Relaxed structures from a DFT study of a single Rh adatom at an A step (with a square microfacet), with Bi in every second site of its edge, of Rh(111)

They can include metastable forms and reference structures, such as a clean host or a free molecule. Learned potentials proposed many of the starting structures, and made any amorphous part.

A clean slab (Bi2Rh78, net moment 3.4 μB), relaxed in r2SCAN+rVV10 with the first 40 atoms held:
80
Lattice="10.7147 0 0 0 11.0444 0 0 0 24.2" pbc="T T F"
Rh 0 1.299 2
Rh 2.679 1.299 2
Rh 5.357 1.299 2
Rh 8.036 1.299 2
Rh 1.339 10.07 2.459
Rh 4.018 10.07 2.459
Rh 6.697 10.07 2.459
Rh 9.375 10.07 2.459
Rh 0 7.796 2.919
Rh 2.679 7.796 2.919
Rh 5.357 7.796 2.919
Rh 8.036 7.796 2.919
Rh 1.339 5.522 3.378
Rh 4.018 5.522 3.378
Rh 6.697 5.522 3.378
Rh 9.375 5.522 3.378
Rh 0 3.248 3.837
Rh 2.679 3.248 3.837
Rh 5.357 3.248 3.837
Rh 8.036 3.248 3.837
Rh 1.339 0.974 4.297
Rh 4.018 0.974 4.297
Rh 6.697 0.974 4.297
Rh 9.375 0.974 4.297
Rh 0 9.745 4.756
Rh 2.679 9.745 4.756
Rh 5.357 9.745 4.756
Rh 8.036 9.745 4.756
Rh 1.339 7.471 5.216
Rh 4.018 7.471 5.216
Rh 6.697 7.471 5.216
Rh 9.375 7.471 5.216
Rh 0 5.197 5.675
Rh 2.679 5.197 5.675
Rh 5.357 5.197 5.675
Rh 8.036 5.197 5.675
Rh 1.339 2.924 6.134
Rh 4.018 2.924 6.134
Rh 6.697 2.924 6.134
Rh 9.375 2.924 6.134
Rh 0 0.659 6.585
Rh 2.678 0.659 6.585
Rh 5.357 0.659 6.585
Rh 8.036 0.659 6.585
Rh 1.339 9.44 7.023
Rh 4.018 9.426 7.018
Rh 6.697 9.44 7.023
Rh 9.375 9.426 7.018
Rh 2.68 7.169 7.486
Rh 5.356 7.169 7.486
Rh 8.037 7.169 7.486
Rh 10.713 7.169 7.486
Rh 1.339 4.886 7.926
Rh 4.018 4.892 7.928
Rh 6.697 4.886 7.926
Rh 9.375 4.892 7.928
Rh 0 2.594 8.395
Rh 2.678 2.594 8.395
Rh 5.358 2.594 8.395
Rh 8.036 2.594 8.395
Rh 1.339 0.314 8.925
Rh 4.018 0.308 8.901
Rh 6.697 0.314 8.925
Rh 9.375 0.308 8.901
Rh 0.007 9.106 9.285
Rh 2.671 9.106 9.285
Rh 5.365 9.106 9.285
Rh 8.028 9.106 9.285
Rh 1.339 6.838 9.751
Rh 4.018 6.834 9.754
Rh 6.697 6.838 9.751
Rh 9.375 6.834 9.754
Rh 0.005 4.613 10.186
Rh 2.674 4.613 10.186
Rh 5.362 4.613 10.186
Rh 8.031 4.613 10.186
Rh 1.339 2.358 10.637
Rh 6.697 2.358 10.637
Bi 4.018 2.123 11.007
Bi 9.375 2.123 11.007

A clean slab (Bi2Rh78), relaxed in PBEsol with the first 40 atoms held:
80
Lattice="10.692 0 0 0 11.0211 0 0 0 24.1489" pbc="T T F"
Rh 0 1.297 1.996
Rh 2.673 1.297 1.996
Rh 5.346 1.297 1.996
Rh 8.019 1.297 1.996
Rh 1.337 10.049 2.454
Rh 4.01 10.049 2.454
Rh 6.683 10.049 2.454
Rh 9.355 10.049 2.454
Rh 0 7.78 2.913
Rh 2.673 7.78 2.913
Rh 5.346 7.78 2.913
Rh 8.019 7.78 2.913
Rh 1.337 5.511 3.371
Rh 4.01 5.511 3.371
Rh 6.683 5.511 3.371
Rh 9.355 5.511 3.371
Rh 0 3.241 3.829
Rh 2.673 3.241 3.829
Rh 5.346 3.241 3.829
Rh 8.019 3.241 3.829
Rh 1.337 0.972 4.288
Rh 4.01 0.972 4.288
Rh 6.683 0.972 4.288
Rh 9.355 0.972 4.288
Rh 0 9.725 4.746
Rh 2.673 9.725 4.746
Rh 5.346 9.725 4.746
Rh 8.019 9.725 4.746
Rh 1.337 7.455 5.205
Rh 4.01 7.455 5.205
Rh 6.683 7.455 5.205
Rh 9.355 7.455 5.205
Rh 0 5.186 5.663
Rh 2.673 5.186 5.663
Rh 5.346 5.186 5.663
Rh 8.019 5.186 5.663
Rh 1.337 2.917 6.122
Rh 4.01 2.917 6.122
Rh 6.683 2.917 6.122
Rh 9.355 2.917 6.122
Rh 0.001 0.658 6.567
Rh 2.672 0.658 6.567
Rh 5.347 0.658 6.567
Rh 8.018 0.658 6.567
Rh 1.337 9.422 7.001
Rh 4.01 9.41 6.995
Rh 6.683 9.422 7.001
Rh 9.355 9.41 6.995
Rh 2.674 7.156 7.463
Rh 5.345 7.156 7.463
Rh 8.02 7.156 7.463
Rh 10.691 7.156 7.463
Rh 1.337 4.876 7.905
Rh 4.01 4.882 7.91
Rh 6.683 4.876 7.905
Rh 9.355 4.882 7.91
Rh 0 2.591 8.377
Rh 2.673 2.591 8.377
Rh 5.346 2.591 8.377
Rh 8.019 2.591 8.377
Rh 1.337 0.317 8.907
Rh 4.01 0.304 8.873
Rh 6.683 0.317 8.907
Rh 9.355 0.304 8.873
Rh 0.008 9.084 9.255
Rh 2.665 9.084 9.255
Rh 5.354 9.084 9.255
Rh 8.011 9.084 9.255
Rh 1.337 6.83 9.715
Rh 4.01 6.822 9.721
Rh 6.683 6.83 9.715
Rh 9.355 6.822 9.721
Rh 0.006 4.614 10.156
Rh 2.667 4.614 10.156
Rh 5.352 4.614 10.156
Rh 8.013 4.614 10.156
Rh 1.337 2.367 10.61
Rh 6.683 2.367 10.61
Bi 4.01 2.132 10.978
Bi 9.355 2.132 10.978

A clean slab (Bi2Rh78), relaxed in RPBE with the first 40 atoms held:
80
Lattice="10.9002 0 0 0 11.2357 0 0 0 24.6191" pbc="T T F"
Rh 0 1.322 2.035
Rh 2.725 1.322 2.035
Rh 5.45 1.322 2.035
Rh 8.175 1.322 2.035
Rh 1.363 10.244 2.502
Rh 4.088 10.244 2.502
Rh 6.813 10.244 2.502
Rh 9.538 10.244 2.502
Rh 0 7.931 2.969
Rh 2.725 7.931 2.969
Rh 5.45 7.931 2.969
Rh 8.175 7.931 2.969
Rh 1.363 5.618 3.437
Rh 4.088 5.618 3.437
Rh 6.813 5.618 3.437
Rh 9.538 5.618 3.437
Rh 0 3.305 3.904
Rh 2.725 3.305 3.904
Rh 5.45 3.305 3.904
Rh 8.175 3.305 3.904
Rh 1.363 0.991 4.371
Rh 4.088 0.991 4.371
Rh 6.813 0.991 4.371
Rh 9.538 0.991 4.371
Rh 0 9.914 4.839
Rh 2.725 9.914 4.839
Rh 5.45 9.914 4.839
Rh 8.175 9.914 4.839
Rh 1.363 7.601 5.306
Rh 4.088 7.601 5.306
Rh 6.813 7.601 5.306
Rh 9.538 7.601 5.306
Rh 0 5.287 5.773
Rh 2.725 5.287 5.773
Rh 5.45 5.287 5.773
Rh 8.175 5.287 5.773
Rh 1.363 2.974 6.241
Rh 4.088 2.974 6.241
Rh 6.813 2.974 6.241
Rh 9.538 2.974 6.241
Rh 0.001 0.672 6.691
Rh 2.724 0.672 6.691
Rh 5.451 0.672 6.691
Rh 8.175 0.672 6.691
Rh 1.363 9.607 7.131
Rh 4.088 9.593 7.126
Rh 6.813 9.607 7.131
Rh 9.538 9.593 7.126
Rh 2.726 7.295 7.605
Rh 5.449 7.295 7.605
Rh 8.176 7.295 7.605
Rh 10.899 7.295 7.605
Rh 1.363 4.97 8.055
Rh 4.088 4.977 8.059
Rh 6.813 4.97 8.055
Rh 9.538 4.977 8.059
Rh 0 2.639 8.539
Rh 2.725 2.639 8.539
Rh 5.45 2.639 8.539
Rh 8.175 2.639 8.539
Rh 4.088 0.312 9.046
Rh 9.538 0.312 9.046
Rh 1.363 0.321 9.074
Rh 6.813 0.321 9.074
Rh 0.008 9.262 9.429
Rh 2.717 9.262 9.429
Rh 5.458 9.262 9.429
Rh 8.167 9.262 9.429
Rh 1.363 6.964 9.902
Rh 4.088 6.953 9.908
Rh 6.813 6.964 9.902
Rh 9.538 6.953 9.908
Rh 0.005 4.703 10.352
Rh 2.72 4.703 10.352
Rh 5.455 4.703 10.352
Rh 8.17 4.703 10.352
Rh 1.363 2.415 10.819
Rh 6.813 2.415 10.819
Bi 4.088 2.167 11.198
Bi 9.538 2.167 11.198
